Relaxed structures from a DFT study of the Si adatom on Hf/Si-terminated FeB-type HfSi(110)

They can include metastable forms and reference structures, such as a clean host or a free molecule. Learned potentials proposed many of the starting structures, and made any amorphous part.

The clean face (12 Hf and 12 Si atoms), relaxed in r2SCAN with the first 10 atoms held:
24
Lattice="5.2262 0 0 0 7.8349 0 0 0 24" pbc="T T F"
Hf 3.271 0.018 6.5
Si 0.727 0.815 6.938
Si 3.34 5.25 7.222
Hf 0.658 6.048 7.66
Hf 4.569 3.028 8.153
Si 1.886 3.825 8.591
Si 4.499 0.425 8.875
Hf 1.955 1.223 9.313
Hf 3.271 6.037 9.806
Si 0.727 6.835 10.243
Si 3.329 3.445 10.528
Hf 0.643 4.239 10.97
Hf 4.568 1.238 11.46
Si 1.906 2.038 11.918
Si 4.5 6.473 12.141
Hf 1.964 7.286 12.616
Hf 3.256 4.257 13.133
Si 0.684 5.069 13.502
Si 3.31 1.705 14
Hf 0.644 2.502 14.23
Hf 4.588 7.269 14.659
Si 1.868 0.285 15.319
Si 4.673 4.682 15.557
Hf 2.04 5.557 15.657

A slab (48 Hf and 48 Si atoms), relaxed in r2SCAN with the first 40 atoms held:
96
Lattice="10.4524 -7.8349 0 10.4524 7.8349 0 0 0 24" pbc="T T F"
Hf 3.271 0.018 6.5
Hf 8.497 0.018 6.5
Hf 13.723 0.018 6.5
Hf 18.95 0.018 6.5
Si 11.18 -7.02 6.938
Si 5.954 0.815 6.938
Si 11.18 0.815 6.938
Si 16.406 0.815 6.938
Si 8.567 -2.585 7.222
Si 13.793 -2.585 7.222
Si 8.567 5.25 7.222
Si 13.793 5.25 7.222
Hf 5.884 -1.787 7.66
Hf 11.11 -1.787 7.66
Hf 16.336 -1.787 7.66
Hf 11.11 6.048 7.66
Hf 9.795 -4.807 8.153
Hf 4.569 3.028 8.153
Hf 9.795 3.028 8.153
Hf 15.021 3.028 8.153
Si 7.112 -4.01 8.591
Si 12.338 -4.01 8.591
Si 7.112 3.825 8.591
Si 12.338 3.825 8.591
Si 4.499 0.425 8.875
Si 9.725 0.425 8.875
Si 14.951 0.425 8.875
Si 20.178 0.425 8.875
Hf 1.955 1.223 9.313
Hf 7.182 1.223 9.313
Hf 12.408 1.223 9.313
Hf 17.634 1.223 9.313
Hf 3.271 -1.797 9.806
Hf 8.497 -1.797 9.806
Hf 13.723 -1.797 9.806
Hf 8.497 6.037 9.806
Si 5.954 -1 10.243
Si 11.18 -1 10.243
Si 16.406 -1 10.243
Si 11.18 6.835 10.243
Si 8.557 -4.39 10.529
Si 13.783 -4.39 10.529
Si 8.557 3.445 10.529
Si 13.783 3.445 10.529
Hf 5.871 -3.595 10.97
Hf 11.097 -3.595 10.97
Hf 5.871 4.24 10.97
Hf 11.097 4.24 10.97
Hf 9.793 -6.598 11.461
Hf 4.567 1.237 11.461
Hf 9.793 1.237 11.461
Hf 15.02 1.237 11.461
Si 12.358 -5.797 11.918
Si 7.131 2.038 11.918
Si 12.358 2.038 11.918
Si 17.584 2.038 11.918
Si 4.501 -1.362 12.141
Si 9.727 -1.362 12.141
Si 14.954 -1.362 12.141
Si 9.727 6.473 12.141
Hf 1.964 -0.549 12.615
Hf 7.191 -0.549 12.615
Hf 12.417 -0.549 12.615
Hf 17.643 -0.549 12.615
Hf 8.483 -3.578 13.133
Hf 13.709 -3.578 13.133
Hf 8.483 4.256 13.133
Hf 13.709 4.256 13.133
Si 5.911 -2.767 13.502
Si 11.137 -2.767 13.502
Si 16.364 -2.767 13.502
Si 11.138 5.068 13.502
Si 8.536 -6.13 14
Si 3.31 1.704 14
Si 8.536 1.704 14
Si 13.763 1.704 14
Hf 11.098 -5.334 14.231
Hf 5.872 2.501 14.231
Hf 11.098 2.501 14.231
Hf 16.324 2.501 14.231
Hf 4.589 -0.567 14.66
Hf 9.815 -0.567 14.66
Hf 15.041 -0.567 14.66
Hf 9.815 7.267 14.66
Si 1.869 0.283 15.319
Si 7.095 0.283 15.319
Si 12.321 0.283 15.319
Si 17.547 0.283 15.319
Si 4.676 -3.154 15.557
Si 9.902 -3.154 15.557
Si 15.128 -3.154 15.557
Si 9.902 4.681 15.557
Hf 7.268 -2.279 15.656
Hf 12.494 -2.279 15.656
Hf 17.72 -2.279 15.656
Hf 12.494 5.556 15.656

A slab (48 Hf and 49 Si atoms), relaxed in r2SCAN with the first 40 atoms held:
97
Lattice="10.4524 -7.8349 0 10.4524 7.8349 0 0 0 24" pbc="T T F"
Hf 3.271 0.018 6.5
Hf 8.497 0.018 6.5
Hf 13.723 0.018 6.5
Hf 18.95 0.018 6.5
Si 11.18 -7.02 6.938
Si 5.954 0.815 6.938
Si 11.18 0.815 6.938
Si 16.406 0.815 6.938
Si 8.567 -2.585 7.222
Si 13.793 -2.585 7.222
Si 8.567 5.25 7.222
Si 13.793 5.25 7.222
Hf 5.884 -1.787 7.66
Hf 11.11 -1.787 7.66
Hf 16.336 -1.787 7.66
Hf 11.11 6.048 7.66
Hf 9.795 -4.807 8.153
Hf 4.569 3.028 8.153
Hf 9.795 3.028 8.153
Hf 15.021 3.028 8.153
Si 7.112 -4.01 8.591
Si 12.338 -4.01 8.591
Si 7.112 3.825 8.591
Si 12.338 3.825 8.591
Si 4.499 0.425 8.875
Si 9.725 0.425 8.875
Si 14.951 0.425 8.875
Si 20.178 0.425 8.875
Hf 1.955 1.223 9.313
Hf 7.182 1.223 9.313
Hf 12.408 1.223 9.313
Hf 17.634 1.223 9.313
Hf 3.271 -1.797 9.806
Hf 8.497 -1.797 9.806
Hf 13.723 -1.797 9.806
Hf 8.497 6.037 9.806
Si 5.954 -1 10.243
Si 11.18 -1 10.243
Si 16.406 -1 10.243
Si 11.18 6.835 10.243
Si 8.554 -4.394 10.531
Si 13.784 -4.383 10.52
Si 8.552 3.442 10.529
Si 13.781 3.442 10.531
Hf 5.868 -3.597 10.969
Hf 11.088 -3.591 10.958
Hf 5.873 4.241 10.964
Hf 11.095 4.233 10.971
Hf 4.581 1.242 11.449
Hf 9.788 -6.603 11.468
Hf 9.785 1.238 11.465
Hf 15.016 1.233 11.463
Si 12.333 -5.784 11.908
Si 7.123 2.046 11.945
Si 12.355 2.026 11.919
Si 17.587 2.031 11.921
Si 4.495 -1.367 12.147
Si 9.719 -1.356 12.136
Si 14.958 -1.366 12.145
Si 9.73 6.467 12.145
Hf 7.187 -0.557 12.62
Hf 12.419 -0.564 12.611
Hf 17.645 -0.561 12.614
Hf 1.954 -0.545 12.634
Hf 8.474 -3.578 13.126
Hf 13.711 -3.584 13.111
Hf 13.707 4.24 13.138
Hf 8.49 4.251 13.128
Si 5.909 -2.782 13.5
Si 11.11 -2.761 13.492
Si 16.373 -2.783 13.49
Si 11.139 5.053 13.505
Si 3.347 1.591 13.815
Si 8.55 -6.12 14.027
Si 8.524 1.705 14.009
Si 13.757 1.68 14.01
Hf 11.095 2.479 14.238
Hf 16.323 2.486 14.227
Hf 11.165 -5.32 14.305
Hf 5.817 2.487 14.294
Hf 4.6 -0.605 14.687
Hf 9.801 -0.565 14.66
Hf 15.034 -0.587 14.678
Hf 9.814 7.257 14.665
Si 12.324 0.225 15.31
Si 7.096 0.279 15.335
Si 17.551 0.278 15.321
Si 1.843 0.256 15.357
Si 9.849 -3.153 15.538
Si 4.677 -3.185 15.558
Si 15.166 -3.099 15.638
Hf 17.74 -2.3 15.645
Si 9.911 4.664 15.558
Si 13.6 -4.876 15.726
Hf 12.469 -2.393 15.683
Hf 7.254 -2.29 15.659
Hf 12.49 5.545 15.665

A slab (48 Hf and 49 Si atoms), relaxed in r2SCAN with the first 40 atoms held:
97
Lattice="10.4524 -7.8349 0 10.4524 7.8349 0 0 0 24" pbc="T T F"
Hf 3.271 0.018 6.5
Hf 8.497 0.018 6.5
Hf 13.723 0.018 6.5
Hf 18.95 0.018 6.5
Si 11.18 -7.02 6.938
Si 5.954 0.815 6.938
Si 11.18 0.815 6.938
Si 16.406 0.815 6.938
Si 8.567 -2.585 7.222
Si 13.793 -2.585 7.222
Si 8.567 5.25 7.222
Si 13.793 5.25 7.222
Hf 5.884 -1.787 7.66
Hf 11.11 -1.787 7.66
Hf 16.336 -1.787 7.66
Hf 11.11 6.048 7.66
Hf 9.795 -4.807 8.153
Hf 4.569 3.028 8.153
Hf 9.795 3.028 8.153
Hf 15.021 3.028 8.153
Si 7.112 -4.01 8.591
Si 12.338 -4.01 8.591
Si 7.112 3.825 8.591
Si 12.338 3.825 8.591
Si 4.499 0.425 8.875
Si 9.725 0.425 8.875
Si 14.951 0.425 8.875
Si 20.178 0.425 8.875
Hf 1.955 1.223 9.313
Hf 7.182 1.223 9.313
Hf 12.408 1.223 9.313
Hf 17.634 1.223 9.313
Hf 3.271 -1.797 9.806
Hf 8.497 -1.797 9.806
Hf 13.723 -1.797 9.806
Hf 8.497 6.037 9.806
Si 5.954 -1 10.243
Si 11.18 -1 10.243
Si 16.406 -1 10.243
Si 11.18 6.835 10.243
Si 8.556 -4.394 10.521
Si 13.788 -4.387 10.527
Si 8.557 3.444 10.535
Si 13.784 3.447 10.533
Hf 5.874 -3.591 10.994
Hf 11.101 -3.596 10.977
Hf 5.87 4.244 10.979
Hf 11.099 4.24 10.974
Hf 9.792 -6.599 11.454
Hf 4.571 1.233 11.454
Hf 9.794 1.23 11.469
Hf 15.02 1.236 11.456
Si 12.376 -5.801 11.895
Si 7.128 2.042 11.918
Si 12.358 2.041 11.919
Si 17.582 2.032 11.918
Si 4.515 -1.368 12.148
Si 9.734 -1.369 12.134
Si 14.945 -1.359 12.15
Si 9.726 6.472 12.142
Hf 1.973 -0.555 12.61
Hf 17.637 -0.556 12.617
Hf 7.194 -0.541 12.602
Hf 12.424 -0.546 12.61
Hf 8.476 -3.581 13.105
Hf 13.717 -3.582 13.14
Hf 8.477 4.266 13.143
Hf 13.725 4.26 13.143
Si 11.164 -2.767 13.515
Si 16.349 -2.756 13.519
Si 11.144 5.071 13.506
Si 5.948 -2.736 13.572
Si 8.537 -6.134 13.993
Si 3.322 1.705 13.994
Si 8.538 1.707 14.004
Si 13.771 1.706 13.988
Hf 11.12 -5.377 14.163
Hf 5.866 2.52 14.239
Hf 11.107 2.509 14.239
Hf 16.327 2.512 14.239
Hf 4.576 -0.555 14.661
Hf 9.82 -0.592 14.67
Hf 15.027 -0.569 14.673
Hf 9.814 7.27 14.658
Si 1.877 0.282 15.311
Si 7.071 0.306 15.269
Si 12.333 0.308 15.3
Si 17.545 0.287 15.313
Si 9.796 -3.432 15.434
Si 4.697 -3.128 15.593
Si 15.093 -3.145 15.574
Si 9.903 4.689 15.564
Hf 17.708 -2.279 15.67
Hf 12.501 5.554 15.664
Hf 7.395 -2.236 15.784
Hf 12.299 -2.249 15.798
Si 9.835 -1.915 17.127

A slab (48 Hf and 49 Si atoms), relaxed in r2SCAN with the first 40 atoms held:
97
Lattice="10.4524 -7.8349 0 10.4524 7.8349 0 0 0 24" pbc="T T F"
Hf 3.271 0.018 6.5
Hf 8.497 0.018 6.5
Hf 13.723 0.018 6.5
Hf 18.95 0.018 6.5
Si 11.18 -7.02 6.938
Si 5.954 0.815 6.938
Si 11.18 0.815 6.938
Si 16.406 0.815 6.938
Si 8.567 -2.585 7.222
Si 13.793 -2.585 7.222
Si 8.567 5.25 7.222
Si 13.793 5.25 7.222
Hf 5.884 -1.787 7.66
Hf 11.11 -1.787 7.66
Hf 16.336 -1.787 7.66
Hf 11.11 6.048 7.66
Hf 9.795 -4.807 8.153
Hf 4.569 3.028 8.153
Hf 9.795 3.028 8.153
Hf 15.021 3.028 8.153
Si 7.112 -4.01 8.591
Si 12.338 -4.01 8.591
Si 7.112 3.825 8.591
Si 12.338 3.825 8.591
Si 4.499 0.425 8.875
Si 9.725 0.425 8.875
Si 14.951 0.425 8.875
Si 20.178 0.425 8.875
Hf 1.955 1.223 9.313
Hf 7.182 1.223 9.313
Hf 12.408 1.223 9.313
Hf 17.634 1.223 9.313
Hf 3.271 -1.797 9.806
Hf 8.497 -1.797 9.806
Hf 13.723 -1.797 9.806
Hf 8.497 6.037 9.806
Si 5.954 -1 10.243
Si 11.18 -1 10.243
Si 16.406 -1 10.243
Si 11.18 6.835 10.243
Si 8.557 -4.389 10.531
Si 13.779 -4.394 10.53
Si 8.557 3.443 10.529
Si 13.779 3.443 10.529
Hf 5.867 -3.595 10.966
Hf 11.095 -3.591 10.971
Hf 5.87 4.236 10.967
Hf 11.095 4.239 10.973
Hf 9.795 -6.592 11.469
Hf 4.566 1.235 11.459
Hf 9.792 1.232 11.46
Hf 15.014 1.234 11.461
Si 12.358 -5.789 11.934
Si 7.131 2.034 11.916
Si 12.354 2.032 11.918
Si 17.579 2.039 11.918
Si 4.498 -1.366 12.139
Si 14.947 -1.364 12.143
Si 9.725 6.475 12.145
Si 9.738 -1.37 12.151
Hf 1.962 -0.554 12.614
Hf 7.192 -0.558 12.617
Hf 12.416 -0.558 12.607
Hf 17.636 -0.55 12.616
Hf 8.474 -3.571 13.123
Hf 13.716 -3.58 13.125
Hf 13.702 4.248 13.132
Hf 8.484 4.254 13.13
Si 5.902 -2.775 13.497
Si 11.147 -2.77 13.521
Si 16.366 -2.77 13.496
Si 11.137 5.069 13.505
Si 8.52 -6.13 13.996
Si 3.317 1.702 13.988
Si 8.538 1.699 13.994
Si 13.75 1.692 14.001
Hf 5.869 2.497 14.227
Hf 11.095 2.499 14.235
Hf 16.311 2.495 14.23
Hf 11.085 -5.344 14.285
Hf 4.581 -0.564 14.654
Hf 9.81 -0.569 14.678
Hf 15.042 -0.578 14.66
Hf 9.814 7.271 14.672
Si 1.896 0.282 15.322
Si 7.089 0.289 15.318
Si 12.319 0.26 15.308
Si 17.539 0.281 15.317
Si 4.654 -3.154 15.55
Si 15.146 -3.173 15.542
Si 9.809 -3.131 15.591
Si 9.899 4.684 15.559
Hf 7.227 -2.273 15.658
Hf 17.719 -2.283 15.654
Hf 12.486 5.564 15.661
Hf 12.485 -2.339 15.76
Si 11.336 -4.453 16.784

A slab (48 Hf and 49 Si atoms), relaxed in r2SCAN with the first 40 atoms held:
97
Lattice="10.4524 -7.8349 0 10.4524 7.8349 0 0 0 24" pbc="T T F"
Hf 3.271 0.018 6.5
Hf 8.497 0.018 6.5
Hf 13.723 0.018 6.5
Hf 18.95 0.018 6.5
Si 11.18 -7.02 6.938
Si 5.954 0.815 6.938
Si 11.18 0.815 6.938
Si 16.406 0.815 6.938
Si 8.567 -2.585 7.222
Si 13.793 -2.585 7.222
Si 8.567 5.25 7.222
Si 13.793 5.25 7.222
Hf 5.884 -1.787 7.66
Hf 11.11 -1.787 7.66
Hf 16.336 -1.787 7.66
Hf 11.11 6.048 7.66
Hf 9.795 -4.807 8.153
Hf 4.569 3.028 8.153
Hf 9.795 3.028 8.153
Hf 15.021 3.028 8.153
Si 7.112 -4.01 8.591
Si 12.338 -4.01 8.591
Si 7.112 3.825 8.591
Si 12.338 3.825 8.591
Si 4.499 0.425 8.875
Si 9.725 0.425 8.875
Si 14.951 0.425 8.875
Si 20.178 0.425 8.875
Hf 1.955 1.223 9.313
Hf 7.182 1.223 9.313
Hf 12.408 1.223 9.313
Hf 17.634 1.223 9.313
Hf 3.271 -1.797 9.806
Hf 8.497 -1.797 9.806
Hf 13.723 -1.797 9.806
Hf 8.497 6.037 9.806
Si 5.954 -1 10.243
Si 11.18 -1 10.243
Si 16.406 -1 10.243
Si 11.18 6.835 10.243
Si 8.559 -4.388 10.528
Si 13.782 -4.388 10.532
Si 8.557 3.442 10.533
Si 13.782 3.449 10.528
Hf 5.87 -3.595 10.967
Hf 11.097 -3.592 10.978
Hf 5.873 4.241 10.972
Hf 11.097 4.238 10.975
Hf 9.797 -6.595 11.457
Hf 4.565 1.235 11.457
Hf 9.795 1.234 11.472
Hf 15.026 1.237 11.452
Si 12.359 -5.798 11.915
Si 7.127 2.035 11.916
Si 12.362 2.046 11.918
Si 17.587 2.037 11.912
Si 4.5 -1.361 12.137
Si 14.952 -1.365 12.138
Si 9.728 6.474 12.139
Si 9.725 -1.353 12.162
Hf 1.962 -0.55 12.615
Hf 7.174 -0.552 12.601
Hf 17.649 -0.553 12.609
Hf 12.416 -0.538 12.634
Hf 8.479 -3.578 13.128
Hf 13.707 -3.579 13.141
Hf 8.479 4.263 13.135
Hf 13.713 4.272 13.129
Si 5.91 -2.765 13.499
Si 11.152 -2.76 13.512
Si 16.361 -2.77 13.501
Si 11.131 5.062 13.508
Si 13.818 1.728 13.935
Si 8.549 -6.133 13.988
Si 3.306 1.698 13.998
Si 8.501 1.697 13.969
Hf 11.105 -5.336 14.226
Hf 5.863 2.498 14.234
Hf 16.352 2.507 14.231
Hf 11.12 2.483 14.291
Hf 15.085 -0.556 14.643
Hf 4.578 -0.576 14.657
Hf 9.838 -0.539 14.72
Hf 9.817 7.264 14.662
Si 1.869 0.275 15.317
Si 7.067 0.28 15.301
Si 12.522 0.319 15.313
Si 17.574 0.284 15.315
Si 9.895 -3.166 15.54
Si 4.674 -3.167 15.552
Si 15.111 -3.143 15.56
Si 9.884 4.686 15.552
Hf 7.26 -2.282 15.655
Hf 17.713 -2.283 15.655
Hf 12.478 -2.239 15.678
Hf 12.484 5.54 15.666
Si 10.779 1.078 16.634

A slab (48 Hf and 49 Si atoms), relaxed in r2SCAN with the first 40 atoms held:
97
Lattice="10.4524 -7.8349 0 10.4524 7.8349 0 0 0 24" pbc="T T F"
Hf 3.271 0.018 6.5
Hf 8.497 0.018 6.5
Hf 13.723 0.018 6.5
Hf 18.95 0.018 6.5
Si 11.18 -7.02 6.938
Si 5.954 0.815 6.938
Si 11.18 0.815 6.938
Si 16.406 0.815 6.938
Si 8.567 -2.585 7.222
Si 13.793 -2.585 7.222
Si 8.567 5.25 7.222
Si 13.793 5.25 7.222
Hf 5.884 -1.787 7.66
Hf 11.11 -1.787 7.66
Hf 16.336 -1.787 7.66
Hf 11.11 6.048 7.66
Hf 9.795 -4.807 8.153
Hf 4.569 3.028 8.153
Hf 9.795 3.028 8.153
Hf 15.021 3.028 8.153
Si 7.112 -4.01 8.591
Si 12.338 -4.01 8.591
Si 7.112 3.825 8.591
Si 12.338 3.825 8.591
Si 4.499 0.425 8.875
Si 9.725 0.425 8.875
Si 14.951 0.425 8.875
Si 20.178 0.425 8.875
Hf 1.955 1.223 9.313
Hf 7.182 1.223 9.313
Hf 12.408 1.223 9.313
Hf 17.634 1.223 9.313
Hf 3.271 -1.797 9.806
Hf 8.497 -1.797 9.806
Hf 13.723 -1.797 9.806
Hf 8.497 6.037 9.806
Si 5.954 -1 10.243
Si 11.18 -1 10.243
Si 16.406 -1 10.243
Si 11.18 6.835 10.243
Si 8.558 -4.387 10.533
Si 13.783 -4.394 10.521
Si 8.562 3.448 10.527
Si 13.783 3.444 10.535
Hf 5.872 -3.596 10.974
Hf 11.101 -3.591 10.994
Hf 5.875 4.239 10.977
Hf 11.097 4.244 10.979
Hf 9.793 -6.598 11.456
Hf 4.565 1.236 11.454
Hf 9.797 1.233 11.454
Hf 15.021 1.23 11.469
Si 12.356 -5.802 11.918
Si 7.149 2.034 11.896
Si 12.355 2.042 11.918
Si 17.585 2.041 11.919
Si 4.5 -1.363 12.142
Si 9.741 -1.368 12.148
Si 14.96 -1.369 12.134
Si 9.719 6.476 12.15
Hf 1.959 -0.555 12.617
Hf 7.2 -0.555 12.61
Hf 12.42 -0.541 12.602
Hf 17.65 -0.546 12.61
Hf 8.499 -3.576 13.143
Hf 13.702 -3.581 13.104
Hf 8.491 4.253 13.14
Hf 13.703 4.266 13.143
Si 5.917 -2.764 13.506
Si 16.39 -2.767 13.515
Si 11.123 5.078 13.519
Si 11.174 -2.736 13.573
Si 8.544 -6.129 13.988
Si 3.31 1.701 13.993
Si 8.548 1.705 13.994
Si 13.764 1.707 14.004
Hf 11.1 -5.323 14.239
Hf 5.894 2.458 14.163
Hf 11.092 2.52 14.24
Hf 16.333 2.509 14.239
Hf 4.588 -0.565 14.659
Hf 9.803 -0.555 14.662
Hf 15.046 -0.592 14.67
Hf 9.801 7.266 14.674
Si 1.866 0.288 15.314
Si 7.103 0.282 15.312
Si 12.297 0.306 15.269
Si 17.559 0.308 15.301
Si 15.021 -3.432 15.433
Si 4.677 -3.146 15.564
Si 9.923 -3.128 15.594
Si 9.867 4.691 15.574
Hf 7.274 -2.281 15.664
Hf 12.482 5.557 15.67
Hf 12.621 -2.236 15.784
Hf 17.524 -2.249 15.799
Si 15.063 -1.916 17.127

A slab (48 Hf and 49 Si atoms), relaxed in r2SCAN with the first 40 atoms held:
97
Lattice="10.4524 -7.8349 0 10.4524 7.8349 0 0 0 24" pbc="T T F"
Hf 3.271 0.018 6.5
Hf 8.497 0.018 6.5
Hf 13.723 0.018 6.5
Hf 18.95 0.018 6.5
Si 11.18 -7.02 6.938
Si 5.954 0.815 6.938
Si 11.18 0.815 6.938
Si 16.406 0.815 6.938
Si 8.567 -2.585 7.222
Si 13.793 -2.585 7.222
Si 8.567 5.25 7.222
Si 13.793 5.25 7.222
Hf 5.884 -1.787 7.66
Hf 11.11 -1.787 7.66
Hf 16.336 -1.787 7.66
Hf 11.11 6.048 7.66
Hf 9.795 -4.807 8.153
Hf 4.569 3.028 8.153
Hf 9.795 3.028 8.153
Hf 15.021 3.028 8.153
Si 7.112 -4.01 8.591
Si 12.338 -4.01 8.591
Si 7.112 3.825 8.591
Si 12.338 3.825 8.591
Si 4.499 0.425 8.875
Si 9.725 0.425 8.875
Si 14.951 0.425 8.875
Si 20.178 0.425 8.875
Hf 1.955 1.223 9.313
Hf 7.182 1.223 9.313
Hf 12.408 1.223 9.313
Hf 17.634 1.223 9.313
Hf 3.271 -1.797 9.806
Hf 8.497 -1.797 9.806
Hf 13.723 -1.797 9.806
Hf 8.497 6.037 9.806
Si 5.954 -1 10.243
Si 11.18 -1 10.243
Si 16.406 -1 10.243
Si 11.18 6.835 10.243
Si 8.555 -4.393 10.531
Si 13.78 -4.394 10.531
Si 13.778 3.442 10.529
Si 8.558 3.451 10.52
Hf 5.869 -3.602 10.971
Hf 11.095 -3.598 10.969
Hf 5.862 4.243 10.958
Hf 11.1 4.241 10.963
Hf 9.807 1.241 11.449
Hf 9.79 -6.602 11.463
Hf 4.562 1.232 11.468
Hf 15.011 1.238 11.465
Si 12.361 -5.804 11.921
Si 12.348 2.046 11.945
Si 17.581 2.025 11.918
Si 7.107 2.05 11.909
Si 4.504 -1.368 12.145
Si 9.721 -1.368 12.148
Si 14.945 -1.356 12.136
Si 9.732 6.469 12.146
Hf 1.966 -0.561 12.614
Hf 12.414 -0.557 12.62
Hf 17.645 -0.564 12.611
Hf 7.181 -0.546 12.634
Hf 8.482 -3.595 13.138
Hf 13.7 -3.578 13.126
Hf 8.485 4.251 13.111
Hf 13.717 4.251 13.128
Si 5.914 -2.782 13.504
Si 11.136 -2.782 13.499
Si 16.337 -2.761 13.493
Si 11.147 5.051 13.491
Si 8.574 1.591 13.817
Si 8.53 -6.155 14.01
Si 3.324 1.714 14.027
Si 13.75 1.704 14.009
Hf 11.097 -5.349 14.227
Hf 16.322 2.478 14.237
Hf 5.94 2.515 14.306
Hf 11.043 2.486 14.295
Hf 4.588 -0.579 14.666
Hf 9.827 -0.607 14.687
Hf 15.028 -0.566 14.66
Hf 9.808 7.249 14.679
Si 17.551 0.225 15.31
Si 1.873 0.278 15.321
Si 12.323 0.278 15.336
Si 7.071 0.254 15.357
Si 15.075 -3.154 15.538
Si 4.685 -3.172 15.558
Si 9.903 -3.186 15.558
Si 9.941 4.737 15.638
Hf 12.514 5.535 15.645
Hf 17.696 -2.393 15.683
Hf 7.264 -2.292 15.664
Hf 12.481 -2.292 15.659
Si 8.376 2.961 15.727
